Relaxed point defects in KBS2 (R-3c)

Each is one defect in a periodic cell, named by the atoms that it adds and removes. Nearby atoms may have rearranged, and its site needn't be the most stable one. Unless it was free, the lattice is the bulk crystal's, which may come from another functional.

One interstitial Cu atom (B12CuK12S24, net moment 1 μB), relaxed in r2SCAN+rVV10 with the lattice free:
49
Lattice="7.5923 -5.1477 5.1252 -7.684 -4.4441 5.7549 0.6673 -9.2527 -5.1724" pbc="T T T"
B -0.147 -8.037 -3.111
B -0.109 -11.119 -2.85
S -1.015 -9.554 -2.547
K 4.615 -11.018 -0.559
K -0.623 -4.506 -0.557
K -2.985 -11.936 -0.301
S 2.018 -9.15 0.317
S 1.965 -6.055 0.38
B 1.084 -7.589 0.538
S 2.031 -12.208 0.829
S -0.718 -7.507 0.848
B 1.151 -10.679 0.859
B -1.512 -9.122 1.172
S -3.282 -9.152 1.301
S -0.598 -10.687 1.431
S 6.574 -11.651 1.981
S 1.026 -1.972 1.997
S -6.067 -12.481 2.123
K 4.182 -7.514 2.064
S -3.397 -14.023 2.201
K -0.241 -13.897 2.241
K -3.456 -6.094 2.195
B -5.168 -14.058 2.325
S -1.679 -3.388 2.42
S 2.342 -15.503 3.151
K 3.966 -12.753 3.428
K 0.868 -4.957 3.416
B 5.788 -4.756 3.473
S 4.019 -4.725 3.599
S -0.372 -16.871 3.667
S -6.091 -7.325 3.671
K -3.608 -11.239 3.771
S 6.669 -6.316 3.817
S 3.864 -9.674 4.345
S 1.19 -8.093 4.322
B 2.094 -9.684 4.504
S 1.29 -11.292 4.769
B -0.585 -8.105 4.835
S -1.478 -6.576 4.801
B -0.442 -11.15 5.412
S -1.454 -9.61 5.402
S -1.315 -12.79 5.554
K 1.223 -14.751 6.034
K 3.688 -6.915 5.955
K -3.992 -7.785 6.338
Cu -0.009 -12.093 7.213
S 1.662 -9.34 8.346
B 0.763 -7.768 8.51
B 0.649 -10.836 8.729
